Relaxed structures from a DFT study of 4H-SiC (P63mc) with As on 2.08% of the C sites (1.0×10²¹ cm⁻³); periodic array of neutral dopants, site beside 4 Si (hexagonal), at the undoped r2SCAN lattice

They can include metastable forms, forms that only their symmetry keeps from distorting, and reference structures, such as a clean host or a free molecule. Many lattices were held, and may come from another functional.

A doped cell (1 As, 47 C and 48 Si atoms), relaxed in r2SCAN on the undoped crystal's lattice:
96
Lattice="0 0 -10.0772 -9.2335 -5.3309 0 -9.2335 5.3309 0" pbc="T T T"
Si -13.86 -2.657 -10.072
Si -7.685 -2.657 -10.072
Si -15.377 0.004 -10.072
Si -12.313 -0.013 -10.072
Si -9.231 -0.013 -10.072
Si -6.168 0.004 -10.072
C -9.2 -5.312 -8.249
C -10.772 -2.671 -8.183
C -7.687 -2.662 -8.188
C -4.612 -2.663 -8.183
C -15.382 0.005 -8.188
C -12.311 -0.008 -8.188
C -9.234 -0.008 -8.188
C -6.162 0.005 -8.188
C -3.111 0.019 -8.249
C -10.772 2.627 -8.249
C -7.699 2.668 -8.183
C -4.624 2.669 -8.188
Si -1.539 -0.888 -7.868
Si -6.152 -3.552 -7.556
Si -9.223 -3.548 -7.567
Si -16.917 -0.882 -7.567
Si -13.85 -0.888 -7.559
Si -10.772 -0.893 -7.556
Si -7.695 -0.888 -7.559
Si -4.627 -0.882 -7.567
Si -12.311 1.765 -7.567
Si -9.234 1.765 -7.567
Si -6.16 1.779 -7.556
Si -3.088 1.783 -7.567
C -12.346 -3.5 -5.666
C -9.199 -3.5 -5.666
C -6.146 -3.548 -5.663
C -16.864 -0.885 -5.666
C -13.85 -0.888 -5.667
C -10.772 -0.9 -5.663
C -7.695 -0.888 -5.667
C -4.68 -0.885 -5.666
As -1.539 -0.888 -5.66
C -12.34 1.72 -5.666
C -9.204 1.72 -5.666
C -6.165 1.783 -5.663
Si -10.772 -2.664 -5.034
Si -4.618 -2.666 -5.034
Si -13.882 -2.637 -5.033
Si -7.663 -2.637 -5.033
Si -15.348 0.013 -5.033
Si -12.321 -0.042 -5.033
Si -9.224 -0.042 -5.033
Si -6.196 0.013 -5.033
Si -7.693 2.665 -5.034
Si -8.976 -5.182 -4.931
Si -3.335 0.148 -4.931
Si -10.772 2.368 -4.931
C -10.772 -2.666 -3.151
C -4.616 -2.665 -3.151
C -7.695 2.666 -3.151
C -9.199 -5.311 -3.095
C -13.861 -2.657 -3.147
C -7.684 -2.657 -3.147
C -15.376 0.005 -3.147
C -12.313 -0.013 -3.147
C -9.232 -0.013 -3.147
C -6.168 0.005 -3.147
C -3.113 0.02 -3.095
C -10.772 2.625 -3.095
Si -10.772 -4.433 -2.516
Si -7.656 -4.42 -2.495
Si -15.391 -1.767 -2.513
Si -12.319 -1.783 -2.513
Si -9.226 -1.783 -2.513
Si -6.154 -1.767 -2.513
Si -3.086 -1.782 -2.516
Si -10.772 0.844 -2.495
Si -13.841 0.885 -2.513
Si -7.704 0.885 -2.513
Si -4.655 0.911 -2.495
Si -9.225 3.549 -2.516
C -10.772 -4.44 -0.633
C -7.666 -4.426 -0.623
C -15.395 -1.77 -0.62
C -12.314 -1.786 -0.62
C -9.231 -1.786 -0.62
C -6.149 -1.77 -0.62
C -3.08 -1.778 -0.633
C -13.841 0.89 -0.62
C -10.772 0.856 -0.623
C -7.704 0.89 -0.62
C -4.645 0.905 -0.623
C -9.231 3.553 -0.633
Si -9.209 -5.317 -0.046
Si -10.772 -2.669 0.001
Si -4.614 -2.664 0.001
Si -3.102 0.014 -0.046
Si -10.772 2.637 -0.046
Si -7.697 2.667 0.001

A doped cell (1 As, 47 C and 48 Si atoms), relaxed in r2SCAN on the undoped crystal's lattice:
96
Lattice="0 0 -10.0772 -9.2335 -5.3309 0 -9.2335 5.3309 0" pbc="T T T"
Si -4.622 -2.669 -10.072
Si -9.233 0.007 -10.072
Si -4.611 2.662 -10.072
C -4.624 -2.67 -8.186
C -10.804 -2.611 -8.19
C -7.663 -2.611 -8.19
C -15.326 0 -8.19
C -12.311 0 -8.195
C -9.233 0.009 -8.186
C -6.156 0 -8.195
C -3.141 0 -8.19
As 0 0 -8.212
C -10.804 2.61 -8.19
C -7.663 2.61 -8.19
C -4.609 2.661 -8.186
Si -6.153 -3.553 -7.552
Si -13.811 -0.899 -7.556
Si -4.656 -0.899 -7.556
Si -10.783 -0.849 -7.556
Si -7.684 -0.849 -7.556
Si -12.34 1.748 -7.556
Si -6.127 1.748 -7.556
Si -9.233 1.774 -7.552
Si -3.08 1.778 -7.552
Si -9.233 -3.261 -7.46
Si -1.792 -1.035 -7.46
Si -7.441 4.296 -7.46
C -6.161 -3.557 -5.658
C -13.839 -0.893 -5.663
C -10.774 -0.876 -5.663
C -7.693 -0.876 -5.663
C -4.628 -0.893 -5.663
C -12.321 1.769 -5.663
C -9.233 1.783 -5.658
C -6.146 1.769 -5.663
C -3.073 1.774 -5.658
C -9.233 -3.513 -5.615
C -1.574 -0.909 -5.615
C -7.659 4.422 -5.615
Si 0 0 -5.056
Si -4.621 -2.668 -5.035
Si -10.786 -2.643 -5.02
Si -7.681 -2.643 -5.02
Si -15.363 0 -5.02
Si -12.311 0 -5.03
Si -9.233 0.005 -5.035
Si -6.156 0 -5.03
Si -3.104 0 -5.02
Si -10.785 2.642 -5.02
Si -7.682 2.642 -5.02
Si -4.613 2.663 -5.035
C 0 0 -3.158
C -4.617 -2.665 -3.148
C -10.78 -2.648 -3.15
C -7.687 -2.648 -3.15
C -15.37 -0.002 -3.15
C -12.311 0 -3.145
C -9.233 0 -3.148
C -6.156 0 -3.145
C -3.097 -0.002 -3.15
C -10.783 2.65 -3.15
C -7.684 2.65 -3.15
C -4.617 2.666 -3.148
Si -7.666 -4.426 -2.564
Si -1.568 0.905 -2.564
Si -9.233 3.521 -2.564
Si -12.319 -1.771 -2.513
Si -9.233 -1.773 -2.518
Si -6.148 -1.771 -2.513
Si -3.081 -1.779 -2.518
Si -13.841 0.892 -2.513
Si -10.774 0.879 -2.513
Si -7.693 0.879 -2.513
Si -4.626 0.892 -2.513
Si -6.152 3.552 -2.518
C -7.66 -4.423 -0.683
C -1.573 0.908 -0.683
C -9.233 3.514 -0.683
C -12.315 -1.773 -0.624
C -9.233 -1.774 -0.623
C -6.152 -1.773 -0.624
C -3.08 -1.778 -0.623
C -13.845 0.89 -0.624
C -10.774 0.883 -0.624
C -7.693 0.883 -0.624
C -4.622 0.89 -0.624
C -6.153 3.553 -0.623
Si 0 0 -0.335
Si -10.777 -2.655 -0.007
Si -7.69 -2.655 -0.007
Si -15.377 -0.002 -0.007
Si -12.311 0 -0.002
Si -6.156 0 -0.002
Si -3.09 -0.002 -0.007
Si -10.78 2.656 -0.007
Si -7.687 2.656 -0.007
